Relaxed structures from a DFT study of these cases:
- Rh on Cu's site in CuAl2 (I4/mcm)
- Rh on Al's site in CuAl2 (I4/mcm)

They can include metastable forms and reference structures, such as a clean host or a free molecule. Learned potentials proposed many of the starting structures, and made any amorphous part.

A periodic cell (Al128Cu63Rh), relaxed in r2SCAN:
192
Lattice="-12.0028 0 -9.6007 0 12.0028 -9.6007 12.0028 0 -9.6007" pbc="T T T"
Al 0.961 9.949 -26.369
Al -2.054 11.041 -26.369
Al 0.96 8.045 -24.005
Al -0.959 9.951 -23.98
Al -3.958 11.043 -24.005
Al 2.052 11.044 -23.98
Cu -0.001 6.006 -22.803
Cu -3.006 9.001 -22.801
Cu 3.002 8.997 -22.801
Al 0.958 3.969 -21.601
Al 2.049 6.954 -21.602
Al -0.959 8.051 -21.606
Al -5.049 9.954 -21.602
Al 0.959 9.958 -21.596
Al -8.034 11.045 -21.601
Al -2.045 11.044 -21.596
Al 3.952 11.044 -21.606
Cu 0 6.017 -20.402
Cu -3.003 8.999 -20.402
Cu 3.003 8.999 -20.402
Al 0.943 2.033 -19.197
Al -0.958 3.969 -19.202
Al -3.96 5.042 -19.202
Al 2.043 5.043 -19.2
Al -2.049 6.954 -19.201
Al 3.958 6.957 -19.2
Al -5.046 8.045 -19.2
Al 6.961 8.042 -19.202
Al 0.959 8.051 -19.198
Al -6.96 9.96 -19.2
Al -0.959 9.958 -19.207
Al 5.049 9.954 -19.201
Al -3.952 11.044 -19.198
Al 2.045 11.044 -19.207
Al 8.034 11.045 -19.202
Al -9.97 11.06 -19.197
Cu -2.993 2.994 -18.005
Cu 2.994 2.993 -18.005
Cu -6.001 6.001 -18.001
Cu 0.001 6.006 -18
Cu 6.001 6.001 -18.001
Cu -9.01 9.009 -18.005
Cu -3.002 8.997 -18.003
Cu 3.006 9.001 -18.003
Cu 9.009 9.01 -18.005
Cu 0 0 -17.903
Al 2.054 0.961 -16.768
Al -0.961 2.054 -16.768
Al -5.041 3.958 -16.803
Al 0.959 3.958 -16.806
Al 6.955 3.956 -16.8
Al -8.047 5.048 -16.8
Al -2.046 5.045 -16.803
Al 3.958 5.041 -16.803
Al -3.956 6.955 -16.8
Al 2.049 6.952 -16.8
Al 8.045 6.962 -16.803
Al -6.962 8.045 -16.803
Al -0.96 8.045 -16.798
Al 5.048 8.047 -16.8
Al -5.05 9.954 -16.8
Al 0.959 9.951 -16.823
Al 6.957 9.957 -16.803
Al -8.045 11.043 -16.806
Al -2.052 11.044 -16.823
Al 3.958 11.043 -16.798
Cu 0 0 -15.561
Cu -3.006 3.001 -15.6
Cu 3.001 3.006 -15.6
Cu -6.001 6.001 -15.601
Cu 0 6.001 -15.601
Cu 6.001 6.001 -15.601
Cu -8.997 9.002 -15.6
Cu -3.006 9.002 -15.603
Cu 3.001 8.997 -15.603
Cu 9.002 8.997 -15.6
Al -2.052 0.959 -14.379
Al 3.958 0.96 -14.404
Al -5.05 2.049 -14.402
Al 6.957 2.046 -14.399
Al 0.959 2.052 -14.379
Al -6.962 3.958 -14.399
Al -0.96 3.958 -14.404
Al 5.048 3.956 -14.403
Al -9.957 5.045 -14.399
Al -3.956 5.048 -14.403
Al 8.045 5.041 -14.399
Al 2.049 5.05 -14.402
Al -8.047 6.955 -14.403
Al -2.046 6.957 -14.399
Al 3.958 6.962 -14.399
Al 9.954 6.952 -14.402
Al -5.041 8.045 -14.399
Al 0.959 8.045 -14.396
Al 6.955 8.047 -14.403
Al -0.961 9.949 -14.434
Al -6.952 9.954 -14.402
Al 5.045 9.957 -14.399
Al -3.958 11.043 -14.396
Al 2.054 11.041 -14.434
Cu -5.996 0.001 -13.202
Cu 0 0 -13.189
Cu 5.996 -0.001 -13.202
Cu -9.01 2.994 -13.197
Cu -3.002 3.006 -13.2
Cu 3.006 3.002 -13.2
Cu 9.009 2.993 -13.197
Cu -6.001 6.001 -13.201
Cu 0.001 5.996 -13.202
Cu 6.001 6.001 -13.201
Cu -2.993 9.009 -13.197
Cu 2.994 9.01 -13.197
Al -3.952 0.959 -12.005
Al 2.045 0.959 -11.995
Al 8.034 0.958 -12.001
Al -6.96 2.043 -12.003
Al -0.959 2.045 -11.995
Al 5.049 2.049 -12.001
Al -5.046 3.958 -12.002
Al 0.959 3.952 -12.005
Al 6.961 3.96 -12.001
Al -8.042 5.042 -12.001
Al -2.049 5.049 -12.001
Al 3.958 5.046 -12.002
Al 9.96 5.043 -12.003
Al -3.96 6.961 -12.001
Al 2.043 6.96 -12.003
Al 8.045 6.957 -12.002
Al -6.957 8.045 -12.002
Al -0.958 8.034 -12.001
Al 5.042 8.042 -12.001
Al -5.043 9.96 -12.003
Al 0.943 9.97 -12.006
Al -2.033 11.06 -12.006
Cu -5.986 0 -10.801
Cu 0 0 -10.801
Cu 5.986 0 -10.801
Cu -8.996 3.007 -10.801
Cu -3.003 3.003 -10.801
Cu 3.003 3.003 -10.801
Cu 8.996 3.007 -10.801
Cu -6.001 6.001 -10.801
Cu 0 5.986 -10.801
Cu 6.001 6.001 -10.801
Cu -3.007 8.996 -10.801
Cu 3.007 8.996 -10.801
Al 9.97 0.943 -9.596
Al -8.034 0.958 -9.601
Al -2.045 0.959 -9.607
Al 3.952 0.959 -9.597
Al -5.049 2.049 -9.6
Al 0.959 2.045 -9.607
Al 6.96 2.043 -9.599
Al -6.961 3.96 -9.601
Al -0.959 3.952 -9.597
Al 5.046 3.958 -9.6
Al -3.958 5.046 -9.6
Al 2.049 5.049 -9.6
Al -2.043 6.96 -9.599
Al 3.96 6.961 -9.601
Al 0.958 8.034 -9.601
Al -0.943 9.97 -9.596
Cu -5.996 -0.001 -8.4
Cu 0 0 -8.413
Cu 5.996 0.001 -8.4
Cu -3.006 3.002 -8.402
Cu 3.002 3.006 -8.402
Cu -0.001 5.996 -8.4
Al -3.958 0.96 -7.197
Al 2.052 0.959 -7.223
Al 8.045 0.959 -7.206
Al -6.957 2.046 -7.203
Al 5.05 2.049 -7.2
Al -0.959 2.052 -7.223
Al 0.96 3.958 -7.197
Al -2.049 5.05 -7.2
Al 2.046 6.957 -7.203
Al -0.959 8.045 -7.206
Cu -6.001 0 -6
Cu 0 0 -6.04
Cu 6.001 0 -6
Cu -3.001 3.006 -6.002
Cu 3.006 3.001 -6.002
Cu 0 6.001 -6
Al -2.054 0.961 -4.834
Al 3.958 0.959 -4.795
Al 0.961 2.054 -4.834
Al -0.959 3.958 -4.795
Cu 0 0 -3.699
Al 2.033 0.943 -2.405
Al -0.943 2.033 -2.405
Rh 0 0 -1.2

A periodic cell (Al127Cu64Rh), relaxed in r2SCAN:
192
Lattice="-12.0028 0 -9.6007 0 12.0028 -9.6007 12.0028 0 -9.6007" pbc="T T T"
Al 0.958 8.053 -24.014
Al -0.949 9.96 -24.014
Al -3.956 11.046 -24.009
Al 2.041 11.043 -24.009
Cu 0.001 6.013 -22.809
Cu -2.989 9.004 -22.809
Cu 2.996 9.004 -22.806
Cu -6.007 11.997 -22.801
Cu 0.002 11.998 -22.806
Al 0.962 3.98 -21.602
Al -2.041 5.051 -21.602
Al -3.951 6.961 -21.602
Al 2.04 6.963 -21.602
Al 5.033 8.043 -21.602
Al -0.951 8.051 -21.602
Al -5.022 9.964 -21.602
Al 0.952 9.955 -21.602
Al 6.945 9.952 -21.602
Al -2.039 11.042 -21.602
Al 3.956 11.044 -21.602
Cu 0.001 6.013 -20.395
Cu -2.989 9.004 -20.395
Cu 2.996 9.004 -20.397
Cu -6.007 11.997 -20.402
Cu 0.002 11.998 -20.397
Al -10.064 10.941 -19.394
Al 0.95 2.051 -19.199
Al -0.959 3.972 -19.197
Al -3.953 5.049 -19.199
Al 2.044 5.047 -19.194
Al -2.039 6.963 -19.189
Al 3.957 6.96 -19.197
Al -5.03 8.043 -19.197
Al 6.951 8.048 -19.2
Al 0.957 8.053 -19.189
Al -6.951 9.952 -19.199
Al -0.949 9.96 -19.189
Al 5.04 9.96 -19.198
Al -3.956 11.046 -19.194
Al 2.041 11.043 -19.194
Al 8.038 11.043 -19.208
Cu 0.006 0.009 -18.013
Cu -3.001 3.005 -17.999
Cu 2.999 2.988 -18.007
Cu -5.997 6.001 -17.999
Cu 0.005 6.014 -17.985
Cu 6 6.002 -18.002
Cu -8.993 9.008 -18.013
Cu -2.988 9.007 -17.985
Cu 3.002 9.002 -17.991
Cu 9.023 9.011 -18.019
Cu -6.014 12.002 -18.007
Cu 5.996 12.001 -17.997
Al 2.045 0.95 -16.806
Al -0.954 2.047 -16.803
Al -5.043 3.959 -16.798
Al 0.956 3.962 -16.795
Al 3.958 5.038 -16.8
Al -2.041 5.05 -16.791
Al -3.952 6.961 -16.791
Al 2.053 6.965 -16.784
Al 8.051 6.961 -16.812
Al -6.955 8.048 -16.803
Al 5.048 8.048 -16.8
Al -0.937 8.065 -16.779
Al -11.018 9.987 -16.843
Al -5.04 9.958 -16.795
Al 0.985 9.987 -16.76
Al 6.963 9.958 -16.808
Al -8.052 11.047 -16.806
Al 3.95 11.047 -16.796
Al -2.037 11.055 -16.784
Al 9.965 11.055 -16.818
Cu 0 0.001 -15.611
Cu -3 2.999 -15.601
Cu 2.999 2.996 -15.606
Cu -6.003 6.002 -15.601
Cu 0.009 6.022 -15.584
Cu 6.005 6.001 -15.603
Cu -9.001 9.002 -15.611
Cu -2.98 9.011 -15.584
Cu 3.009 9.008 -15.589
Cu 9.015 9.007 -15.618
Cu -6.007 12.001 -15.606
Cu 5.988 12.002 -15.596
Al -2.042 0.956 -14.406
Al 3.954 0.953 -14.409
Al -5.052 2.044 -14.399
Al 0.958 2.039 -14.404
Al 6.955 2.041 -14.409
Al -6.959 3.95 -14.399
Al -0.954 3.95 -14.402
Al 5.042 3.954 -14.409
Al -9.959 5.047 -14.409
Al -3.961 5.041 -14.397
Al 2.041 5.038 -14.394
Al 8.05 5.049 -14.404
Al 3.962 6.941 -14.4
Al -8.046 6.96 -14.406
Al -2.05 6.952 -14.385
Al 9.964 6.963 -14.414
Al -5.052 8.048 -14.402
Al 6.973 8.043 -14.406
Al -6.963 9.96 -14.404
Al 5.052 9.952 -14.403
Al -3.964 11.043 -14.394
Al 0.98 8.079 -14.339
Al -0.924 9.982 -14.339
Al 1.939 10.941 -14.209
Cu 6 0.001 -13.202
Cu -9.008 2.995 -13.201
Cu -3.004 2.993 -13.2
Cu 3.001 2.999 -13.202
Cu 8.989 3.009 -13.203
Cu -6.009 5.999 -13.2
Cu -0.007 5.984 -13.199
Cu 6.009 5.989 -13.203
Cu 3.075 8.95 -13.191
Cu -3.018 8.995 -13.199
Al -3.963 0.95 -12.001
Al 2.042 0.955 -12.001
Al 8.049 0.952 -12.001
Al -6.97 2.032 -12.001
Al -0.959 2.033 -12.001
Al 5.045 2.044 -12.001
Al 11.031 2.097 -12.001
Al -5.056 3.946 -12.001
Al 0.95 3.944 -12.001
Al 6.956 3.955 -12.001
Al -8.052 5.039 -12.001
Al -2.049 5.04 -12.001
Al 3.953 5.049 -12.001
Al -3.962 6.953 -12.001
Al 2.017 6.988 -12.001
Al -0.957 8.045 -12.001
Al 5.098 8.031 -12.001
Rh 0.776 9.778 -12.001
Al -2.014 11.02 -12.001
Al 3.943 11.019 -12.001
Cu 6 0.001 -10.8
Cu -9.008 2.995 -10.801
Cu -3.004 2.993 -10.802
Cu 3.001 2.999 -10.8
Cu 8.989 3.009 -10.798
Cu -6.009 5.999 -10.802
Cu -0.007 5.984 -10.803
Cu 6.009 5.989 -10.798
Cu 3.075 8.95 -10.811
Cu -3.018 8.995 -10.803
Al 0.98 8.079 -9.662
Al -0.924 9.982 -9.662
Al -8.111 0.891 -9.617
Al -2.042 0.956 -9.596
Al 3.954 0.953 -9.592
Al 9.941 0.961 -9.601
Al -5.052 2.044 -9.603
Al 0.958 2.039 -9.598
Al 6.955 2.041 -9.593
Al -6.959 3.95 -9.603
Al -0.954 3.95 -9.6
Al 5.042 3.954 -9.593
Al -3.961 5.041 -9.605
Al 2.041 5.038 -9.608
Al 3.962 6.941 -9.601
Al -2.05 6.952 -9.617
Cu 0 0.001 -8.391
Cu -3 2.999 -8.401
Cu 2.999 2.996 -8.396
Cu 0.009 6.022 -8.418
Al 2.045 0.95 -7.196
Al -3.964 0.957 -7.2
Al 8.039 0.957 -7.202
Al -6.959 2.043 -7.212
Al -0.954 2.047 -7.199
Al 5.043 2.043 -7.189
Al -5.043 3.959 -7.204
Al 0.956 3.962 -7.207
Al 3.958 5.038 -7.202
Al -2.041 5.05 -7.211
Al 2.053 6.965 -7.218
Al -0.937 8.065 -7.223
Cu 0.006 0.009 -5.989
Cu -3.001 3.005 -6.002
Cu 2.999 2.988 -5.995
Cu 0.005 6.014 -6.017
Al 3.892 0.891 -4.785
Al -2.062 0.961 -4.8
Al 0.95 2.051 -4.802
Al -0.959 3.972 -4.805
Cu -0.052 0.075 -3.591
Al 2.017 0.942 -2.4
Cu -0.052 0.075 -1.21
